Relaxed structures from a DFT study of self-trapped holes (a peroxide at charge +2) in amorphous InGaZnO4 (cooled at 3 K/ps)

They can include metastable forms and reference structures, such as a clean host or a free molecule. Learned potentials proposed many of the starting structures, and made any amorphous part.

A periodic cell (24 Ga, 24 In, 96 O and 24 Zn atoms, charge +2), relaxed in r2SCAN:
168
Lattice="12.854 0 0 0 12.854 0 0 0 12.854" pbc="T T T"
In 3.426 3.992 0.034
O 0.248 7.893 0.101
O 12.576 2.424 0.381
O 10.244 0.28 0.532
In 6.074 11.77 0.493
O 5.085 2.737 0.666
In 11.74 11.672 0.659
O 1.712 12.844 0.689
Ga 11.919 4.09 0.839
Zn 1.259 6.23 0.808
Ga 1.775 8.902 0.997
O 10.569 10.014 0.981
O 10.332 7.192 1.076
O 7.917 10.802 1.087
In 3.624 0.92 1.206
O 7.43 6.861 1.232
Ga 11.7 8.557 1.18
O 0.367 10.192 1.198
O 7.884 2.663 1.339
In 5.528 6.005 1.311
Zn 9.653 1.773 1.572
O 2.508 2.722 1.565
Zn 8.587 4.532 1.587
In 7.065 8.874 1.736
O 3.512 5.274 1.771
O 2.909 10.188 1.796
O 10.432 3.642 1.852
O 0.143 5.119 1.883
In 0.745 1.651 2.031
O 5.497 0.376 2.073
O 4.947 7.904 2.136
O 1.786 7.489 2.28
O 12.477 12.661 2.45
In 6.077 2.537 2.541
O 5.785 10.487 2.478
In 1.404 11.417 2.619
Zn 9.041 10.838 2.689
O 6.181 4.691 2.776
Ga 4.282 9.532 2.778
Zn 3.423 6.837 3.033
O 2.407 0.383 3.069
O 11.894 8.238 3.073
O 8.672 8.89 3.129
Zn 2.978 3.955 3.18
In 10.049 7.017 3.223
O 8.764 5.378 3.374
O 10.199 1.309 3.463
Zn 6.134 12.105 3.615
In 0.373 6.259 3.685
O 12.818 2.5 3.793
O 4.302 2.621 3.919
In 11.017 3.572 3.943
Ga 11.39 12.802 3.93
O 10.553 11.062 4.04
O 8 12.131 4.015
Ga 7.077 5.641 4.079
O 11.369 5.583 4.296
Ga 3.536 0.975 4.374
O 6.891 2.121 4.375
O 0.553 10.424 4.368
O 3.704 9.351 4.51
Ga 11.605 9.478 4.5
O 1.779 4.61 4.626
O 3.985 6.261 4.729
O 6.778 7.384 4.682
In 8.627 1.335 4.835
O 4.561 12.346 4.779
Zn 8.315 8.492 5.013
Zn 1.859 9.095 5.125
O 10.273 8.003 5.203
O 1.245 7.317 5.256
Zn 1.088 2.79 5.361
Zn 5.632 3.172 5.422
Zn 9.028 11.388 5.483
O 12.167 0.197 5.574
O 6.712 4.755 5.659
In 4.923 7.918 5.69
O 2.485 1.438 5.803
O 10.056 2.89 5.757
Ga 2.488 6.01 5.881
Ga 4.013 11.146 6.054
O 9.367 0.218 6.412
O 11.76 9.892 6.368
In 0.329 11.452 6.373
O 8.595 9.793 6.501
O 5.284 9.91 6.487
Zn 10.675 6.746 6.615
O 2.281 10.569 6.57
Zn 11.192 1.458 6.7
O 5.225 2.288 7.047
O 0.084 2.607 7.135
Ga 6.934 5.779 7.142
O 3.547 7.16 7.172
Ga 3.62 1.461 7.263
O 11.41 5.166 7.415
O 1.588 5.385 7.426
O 6.331 7.555 7.44
In 9.633 4.037 7.513
O 8.725 5.923 7.478
Ga 10.283 9.625 7.452
O 3.922 12.463 7.548
In 6.846 9.713 7.747
Ga 0.132 4.365 7.838
Zn 8.273 0.444 7.949
O 8.168 2.512 8.133
O 6.909 11.849 8.179
O 10.284 7.984 8.266
O 5.888 4.959 8.444
O 0.59 12.031 8.447
O 2.688 2.382 8.503
Zn 1.905 7.008 8.539
O 10.156 11.106 8.512
O 10.754 1.643 8.709
In 6.15 2.897 8.818
In 2.375 10.819 8.791
In 0.858 1.496 8.925
In 4.876 6.827 8.87
Ga 5.269 12.262 8.879
Zn 8.71 7.064 9.221
O 1.949 8.824 9.159
Zn 2.774 4.051 9.532
O 5.206 1.087 9.637
O 0.632 3.886 9.626
O 4.327 10.868 9.633
O 11.725 1.06 9.662
O 9.722 4.08 9.672
O 7.581 9.552 9.655
Zn 8.534 11.27 9.681
Ga 9.183 2.28 9.833
O 3.2 5.927 9.761
O 8.481 0.492 9.909
In 11.647 11.508 9.908
Zn 11.327 7.816 9.95
O 0.209 6.812 10.071
O 7.041 6.878 10.227
O 2.085 0.605 10.472
O 4.814 8.241 10.495
O 12.016 9.553 10.505
O 6.99 3.349 10.706
Ga 3.799 1.259 10.842
Ga 0.391 5.197 10.935
O 9.886 6.841 10.895
Ga 6.63 8.644 10.997
In 0.978 8.699 11.009
O 3.597 3.062 11.052
Zn 6.709 5.223 11.127
Ga 10.022 4.993 11.198
O 2.158 10.679 11.163
Ga 3.966 9.83 11.252
O 9.76 11.438 11.26
Zn 3.573 6.744 11.522
O 9.742 2.048 11.597
O 12.523 12.417 11.671
Ga 9.077 0.243 11.83
Ga 1.573 12.306 11.818
Zn 11.599 1.469 11.911
O 11.709 4.771 11.956
O 1.853 5.305 12.102
O 5.018 5.541 12.204
O 5.573 10.057 12.181
O 4.326 0.145 12.254
O 2.806 8.424 12.273
O 8.015 8.602 12.284
O 7.337 0.298 12.412
In 6.772 2.251 12.404
O 8.636 5.121 12.469
Zn 9.127 10.152 12.537
Ga 8.879 7.011 12.76

A periodic cell (24 Ga, 24 In, 96 O and 24 Zn atoms, charge +2), relaxed in HSE06:
168
Lattice="12.854 0 0 0 12.854 0 0 0 12.854" pbc="T T T"
In 3.422 3.998 0.058
O 0.231 7.922 0.106
O 12.577 2.413 0.413
O 10.248 0.272 0.533
In 6.076 11.772 0.473
O 5.09 2.739 0.673
In 11.752 11.68 0.673
O 1.725 12.848 0.687
Ga 11.916 4.077 0.85
Zn 1.212 6.251 0.793
Ga 1.766 8.906 1.004
O 10.577 10.038 0.985
O 10.315 7.221 1.079
O 7.898 10.79 1.082
In 3.63 0.923 1.2
O 7.393 6.909 1.187
Ga 11.686 8.572 1.188
O 0.372 10.21 1.207
O 7.884 2.652 1.329
In 5.525 6.015 1.32
Zn 9.655 1.761 1.585
O 2.518 2.71 1.573
Zn 8.597 4.517 1.592
O 3.536 5.259 1.792
In 7.061 8.883 1.751
O 2.894 10.176 1.822
O 10.44 3.626 1.875
O 0.133 5.121 1.878
In 0.762 1.648 2.043
O 5.499 0.369 2.05
O 4.937 7.897 2.143
O 1.776 7.48 2.27
In 6.085 2.544 2.534
O 5.774 10.475 2.467
O 12.489 12.664 2.457
In 1.407 11.42 2.622
Zn 9.027 10.838 2.693
O 6.209 4.698 2.757
Ga 4.279 9.522 2.78
Zn 3.416 6.835 3.033
O 2.415 0.376 3.067
O 11.881 8.253 3.073
O 8.66 8.896 3.133
Zn 3.009 3.948 3.195
In 10.063 7.021 3.223
O 8.755 5.423 3.349
O 10.209 1.29 3.473
Zn 6.127 12.094 3.594
In 0.384 6.232 3.684
O 12.828 2.494 3.798
O 4.331 2.605 3.914
Ga 11.403 12.79 3.935
In 11.038 3.561 3.951
O 10.555 11.063 4.044
O 7.995 12.129 4.011
Ga 7.078 5.651 4.075
O 11.378 5.57 4.263
Ga 3.547 0.969 4.367
O 6.929 2.143 4.351
O 0.553 10.431 4.371
O 3.71 9.318 4.505
Ga 11.601 9.481 4.497
O 1.783 4.613 4.62
O 3.974 6.264 4.739
O 6.768 7.384 4.694
In 8.636 1.324 4.822
O 4.559 12.336 4.771
Zn 8.315 8.485 5.013
Zn 1.863 9.098 5.107
O 1.243 7.315 5.232
O 10.267 7.986 5.2
Zn 1.103 2.796 5.366
Zn 5.669 3.159 5.425
Zn 9.026 11.393 5.481
O 12.168 0.173 5.583
O 6.721 4.767 5.654
In 4.914 7.913 5.694
O 2.523 1.469 5.796
O 10.063 2.893 5.756
Ga 2.479 6.019 5.881
Ga 4.021 11.166 6.075
O 9.342 0.226 6.407
O 11.754 9.885 6.362
In 0.324 11.431 6.378
O 8.593 9.797 6.503
O 5.272 9.907 6.49
Zn 10.666 6.748 6.638
O 2.286 10.584 6.57
Zn 11.2 1.461 6.686
O 5.245 2.311 7.065
O 0.099 2.606 7.143
Ga 6.925 5.783 7.142
O 3.546 7.16 7.176
Ga 3.642 1.485 7.264
O 11.402 5.145 7.406
O 1.564 5.4 7.412
O 6.321 7.555 7.44
In 9.628 4.035 7.518
O 8.713 5.905 7.494
Ga 10.28 9.621 7.452
O 3.939 12.49 7.531
In 6.838 9.724 7.731
Ga 0.131 4.362 7.845
Zn 8.234 0.453 7.938
O 8.179 2.517 8.148
O 6.886 11.856 8.174
O 10.284 7.985 8.265
O 5.886 4.965 8.445
O 0.603 12.012 8.44
O 2.688 2.376 8.509
Zn 1.907 7.001 8.548
O 10.173 11.092 8.518
O 10.793 1.613 8.705
In 6.17 2.91 8.832
In 2.36 10.796 8.786
In 0.877 1.469 8.906
In 4.869 6.832 8.864
Ga 5.253 12.274 8.879
Zn 8.709 7.041 9.231
O 1.934 8.822 9.167
O 11.752 1.042 9.623
O 5.19 1.1 9.632
O 0.633 3.908 9.629
Zn 2.758 4.044 9.565
O 7.553 9.569 9.631
O 4.297 10.882 9.615
O 9.738 4.054 9.68
Zn 8.542 11.267 9.671
Ga 9.249 2.241 9.809
O 3.209 5.928 9.759
O 8.492 0.486 9.896
In 11.643 11.498 9.921
Zn 11.327 7.814 9.953
O 0.209 6.818 10.098
O 7.03 6.881 10.228
O 2.075 0.61 10.478
O 4.811 8.248 10.486
O 12.024 9.554 10.498
O 6.924 3.367 10.737
Ga 3.787 1.269 10.842
Ga 0.387 5.199 10.947
O 9.891 6.817 10.881
In 0.975 8.706 11.013
Ga 6.631 8.652 10.981
O 3.559 3.059 11.087
Zn 6.657 5.239 11.13
Ga 10.02 4.979 11.205
Ga 3.961 9.834 11.236
O 2.158 10.682 11.163
O 9.757 11.44 11.257
Zn 3.561 6.75 11.521
O 9.776 2.016 11.576
O 12.522 12.405 11.68
Ga 9.08 0.24 11.826
Ga 1.575 12.306 11.82
Zn 11.617 1.446 11.94
O 11.708 4.755 11.965
O 1.848 5.308 12.114
O 4.994 5.553 12.229
O 8.042 8.607 12.231
O 5.564 10.079 12.158
O 4.329 0.167 12.252
O 2.786 8.432 12.27
O 7.339 0.303 12.401
In 6.76 2.243 12.409
O 8.657 5.132 12.49
Zn 9.133 10.154 12.545
Ga 8.871 7.02 12.755

A periodic cell (24 Ga, 24 In, 96 O and 24 Zn atoms, charge +1, net moment 1 μB), relaxed in r2SCAN:
168
Lattice="12.854 0 0 0 12.854 0 0 0 12.854" pbc="T T T"
In 3.438 3.978 0
O 0.25 7.848 0.102
In 6.037 11.806 0.394
O 12.524 2.347 0.562
O 5.12 2.772 0.649
Zn 1.324 6.178 0.837
In 11.745 11.584 0.805
O 1.761 12.795 0.762
Ga 11.932 4.075 0.875
O 10.571 9.91 0.853
O 7.877 10.805 0.902
Ga 1.771 8.866 1.013
O 10.32 7.128 1.087
O 9.968 12.749 1.052
In 3.646 0.953 1.245
O 7.401 6.886 1.2
Ga 11.686 8.475 1.168
In 5.513 6.021 1.259
O 0.368 10.118 1.299
O 7.904 2.626 1.41
O 2.465 2.716 1.473
Zn 9.759 1.784 1.571
Zn 8.587 4.523 1.651
O 3.476 5.281 1.734
In 7.098 8.907 1.69
O 2.924 10.156 1.785
O 10.435 3.658 1.88
O 0.162 5.107 1.9
O 5.536 0.374 1.996
In 0.793 1.613 2.148
O 4.915 7.893 2.113
O 1.78 7.471 2.3
O 5.8 10.477 2.435
Zn 9.043 11 2.488
O 12.526 12.622 2.5
In 6.03 2.607 2.59
In 1.45 11.378 2.66
O 6.151 4.75 2.772
Ga 4.305 9.523 2.77
Zn 3.439 6.821 3.024
O 2.4 0.352 3.12
Zn 2.957 3.949 3.144
O 11.868 8.226 3.081
O 8.696 8.981 3.075
In 10.015 7.025 3.234
O 10.311 1.309 3.445
O 8.699 5.425 3.401
Zn 6.115 12.118 3.538
O 4.203 2.543 3.682
In 0.357 6.307 3.679
O 0.008 2.551 3.841
O 8 12.154 3.832
In 11.051 3.609 3.941
Ga 11.381 12.732 3.933
O 10.538 11.027 3.987
Ga 7.003 5.715 4.098
O 11.366 5.616 4.276
Ga 3.551 1.001 4.389
O 6.849 2.089 4.406
O 0.54 10.413 4.403
O 3.716 9.438 4.518
Ga 11.577 9.467 4.505
O 1.794 4.659 4.608
O 6.731 7.499 4.598
In 8.659 1.337 4.674
O 3.979 6.333 4.742
O 4.592 12.373 4.76
Zn 8.296 8.554 4.95
O 10.209 7.974 5.222
Zn 1.878 9.117 5.15
O 1.224 7.358 5.256
Zn 8.905 11.342 5.343
Zn 1.133 2.869 5.386
O 12.172 0.179 5.556
O 9.986 2.934 5.608
O 6.691 4.922 5.725
In 4.93 7.976 5.686
O 2.459 1.462 5.788
Zn 6.316 3.042 5.943
Ga 2.466 6.048 5.864
Ga 4.019 11.187 6.039
O 9.236 0.143 6.235
O 11.714 9.894 6.37
In 0.295 11.439 6.4
Zn 11.249 1.567 6.499
O 8.567 9.817 6.494
O 5.291 9.965 6.517
O 2.283 10.614 6.588
Zn 10.533 6.695 6.666
O 0.048 2.623 7.133
O 3.462 7.253 7.136
O 4.955 2.597 7.17
Ga 3.533 1.513 7.278
Ga 6.927 5.819 7.283
O 11.284 5.098 7.435
O 1.501 5.415 7.386
O 6.301 7.604 7.445
O 7.663 2.684 7.524
Ga 10.242 9.681 7.475
O 3.962 12.53 7.503
In 9.521 3.853 7.585
O 8.714 5.836 7.648
Zn 8.42 0.783 7.81
Ga 0.049 4.387 7.836
In 6.856 9.785 7.78
O 10.204 1.842 8.081
O 6.984 11.978 8.208
O 10.232 8.023 8.278
Zn 1.779 7.013 8.53
O 10.172 11.156 8.547
O 0.553 12.033 8.474
O 2.547 2.319 8.557
O 5.857 5.07 8.625
In 4.733 6.924 8.8
In 2.358 10.826 8.794
Ga 5.285 12.296 8.844
In 6.081 2.902 8.918
In 0.733 1.464 8.987
O 1.895 8.832 9.154
Zn 8.732 7.05 9.274
Zn 2.7 4.033 9.511
O 0.572 3.926 9.618
O 4.321 10.896 9.591
Zn 8.495 11.517 9.614
O 8.604 0.762 9.71
O 5.167 1.076 9.671
O 3.112 5.931 9.711
O 7.552 9.714 9.698
O 9.847 3.785 9.818
O 11.819 1.079 10.021
Ga 10.064 1.937 9.989
Zn 11.291 7.821 9.951
In 11.64 11.558 9.983
O 0.174 6.827 10.069
O 7.077 6.975 10.251
O 4.786 8.253 10.45
O 11.969 9.559 10.52
O 2.021 0.589 10.563
O 6.839 3.464 10.755
Ga 3.748 1.241 10.854
Ga 0.356 5.214 10.943
Zn 6.421 5.311 10.866
O 9.914 6.728 10.887
O 3.568 3.056 11.015
In 0.939 8.711 11.023
Ga 6.63 8.698 10.979
Ga 10.009 4.885 11.242
Ga 3.954 9.814 11.215
O 2.177 10.652 11.151
O 9.698 11.542 11.239
Zn 3.46 6.73 11.485
Zn 11.998 1.352 11.945
O 9.978 1.736 11.9
Ga 1.63 12.243 11.906
O 12.563 12.223 11.856
O 11.729 4.702 11.984
O 1.84 5.3 12.079
O 5.556 10.042 12.141
O 7.306 0.337 12.229
O 4.923 5.585 12.166
O 8.057 8.556 12.237
O 4.274 0.117 12.268
Ga 9.115 0.115 12.259
O 2.778 8.412 12.266
In 6.862 2.342 12.426
Zn 9.161 10.083 12.396
O 8.714 5.051 12.568
Ga 8.864 6.944 12.756

A periodic cell (24 Ga, 24 In, 96 O and 24 Zn atoms, charge +1, net moment 1 μB), relaxed in HSE06:
168
Lattice="12.854 0 0 0 12.854 0 0 0 12.854" pbc="T T T"
In 3.434 3.98 0.026
O 0.23 7.875 0.11
In 6.058 11.827 0.34
O 12.543 2.339 0.572
O 5.124 2.77 0.659
Zn 1.253 6.201 0.815
In 11.759 11.595 0.816
O 1.785 12.781 0.751
Ga 11.935 4.053 0.888
O 10.577 9.941 0.862
O 7.862 10.821 0.904
Ga 1.764 8.863 1.025
O 9.986 12.762 1.023
O 10.303 7.165 1.104
In 3.659 0.943 1.232
O 7.362 6.944 1.168
Ga 11.672 8.498 1.183
In 5.509 6.033 1.272
O 0.37 10.128 1.307
O 7.901 2.622 1.388
O 2.483 2.692 1.477
Zn 9.754 1.777 1.583
Zn 8.601 4.514 1.656
In 7.105 8.93 1.707
O 3.507 5.249 1.761
O 2.91 10.134 1.817
O 10.444 3.64 1.901
O 0.16 5.094 1.9
O 5.545 0.35 1.957
O 4.879 7.871 2.126
In 0.812 1.61 2.15
O 1.762 7.449 2.291
O 5.795 10.442 2.44
Zn 9.038 11.001 2.497
O 12.54 12.628 2.501
In 6.041 2.618 2.585
In 1.455 11.38 2.655
O 6.184 4.756 2.755
Ga 4.301 9.501 2.781
Zn 3.419 6.801 3.027
O 2.405 0.344 3.109
O 11.859 8.238 3.089
O 8.692 9 3.082
Zn 2.984 3.933 3.166
In 10.037 7.023 3.247
O 8.693 5.464 3.381
O 10.31 1.293 3.451
Zn 6.113 12.095 3.505
O 4.23 2.515 3.677
In 0.371 6.264 3.684
O 0.009 2.534 3.836
O 7.996 12.151 3.839
Ga 11.404 12.739 3.942
In 11.061 3.584 3.96
O 10.556 11.039 3.986
Ga 7.007 5.73 4.096
O 11.376 5.592 4.243
Ga 3.557 0.981 4.378
O 6.888 2.129 4.389
O 0.551 10.418 4.401
O 3.719 9.412 4.527
Ga 11.591 9.483 4.49
O 1.792 4.644 4.612
O 6.717 7.504 4.603
In 8.662 1.318 4.665
O 4.588 12.35 4.739
O 3.961 6.327 4.755
Zn 8.295 8.547 4.949
Zn 1.878 9.109 5.137
O 1.222 7.346 5.236
O 10.193 7.947 5.226
Zn 8.934 11.351 5.344
Zn 1.118 2.841 5.399
O 12.176 0.161 5.575
O 9.989 2.92 5.617
O 6.695 4.944 5.722
In 4.919 7.961 5.69
O 2.483 1.468 5.776
Zn 6.305 3.067 5.924
Ga 2.454 6.044 5.87
Ga 4.027 11.189 6.044
O 9.245 0.152 6.231
O 11.719 9.881 6.353
In 0.294 11.422 6.398
Zn 11.196 1.521 6.533
O 8.571 9.822 6.493
O 5.281 9.955 6.522
O 2.285 10.627 6.59
Zn 10.518 6.684 6.689
O 0.047 2.605 7.148
O 3.457 7.246 7.141
O 4.951 2.622 7.163
Ga 3.543 1.525 7.271
Ga 6.92 5.823 7.288
O 11.277 5.072 7.424
O 1.476 5.417 7.379
O 6.286 7.599 7.446
O 7.633 2.722 7.531
Ga 10.25 9.66 7.459
O 3.996 12.551 7.471
In 9.518 3.847 7.599
Zn 8.285 0.825 7.736
O 8.701 5.82 7.669
Ga 0.041 4.367 7.837
In 6.852 9.788 7.758
O 10.161 1.857 8.125
O 6.969 11.973 8.236
O 10.24 8.016 8.279
Zn 1.77 6.995 8.545
O 10.209 11.125 8.541
O 0.561 12.013 8.468
O 2.553 2.301 8.566
O 5.841 5.086 8.625
In 4.718 6.929 8.797
In 2.34 10.792 8.784
Ga 5.267 12.301 8.841
In 6.051 2.936 8.912
In 0.752 1.429 8.96
O 1.881 8.823 9.161
Zn 8.732 7.04 9.292
Zn 2.679 4.024 9.539
O 0.573 3.946 9.622
O 4.285 10.908 9.57
Zn 8.524 11.468 9.562
O 8.691 0.784 9.654
O 5.152 1.091 9.65
O 3.114 5.93 9.716
O 7.551 9.681 9.656
O 9.864 3.824 9.844
O 11.861 1.082 10.015
Ga 10.143 1.996 9.998
Zn 11.296 7.833 9.957
In 11.642 11.551 9.989
O 0.176 6.834 10.096
O 7.075 6.964 10.271
O 4.787 8.258 10.441
O 11.989 9.567 10.52
O 2.022 0.584 10.565
Ga 3.74 1.251 10.844
O 6.806 3.455 10.758
Zn 6.4 5.311 10.886
O 9.923 6.747 10.897
O 3.544 3.057 11.046
Ga 0.358 5.218 10.953
In 0.942 8.714 11.03
Ga 6.638 8.697 10.963
Ga 3.956 9.817 11.195
O 2.182 10.644 11.151
O 9.687 11.549 11.212
Ga 10.022 4.918 11.269
Zn 3.454 6.724 11.493
Zn 12.03 1.341 11.948
O 10.017 1.738 11.877
Ga 1.631 12.233 11.898
O 12.564 12.214 11.861
O 11.739 4.705 12.006
O 1.839 5.303 12.093
O 5.559 10.072 12.101
Ga 9.144 0.131 12.233
O 7.335 0.357 12.17
O 4.913 5.586 12.194
O 8.076 8.579 12.203
O 4.302 0.146 12.254
O 2.76 8.41 12.268
In 6.838 2.336 12.426
Zn 9.163 10.109 12.41
O 8.729 5.086 12.589
Ga 8.853 6.975 12.767
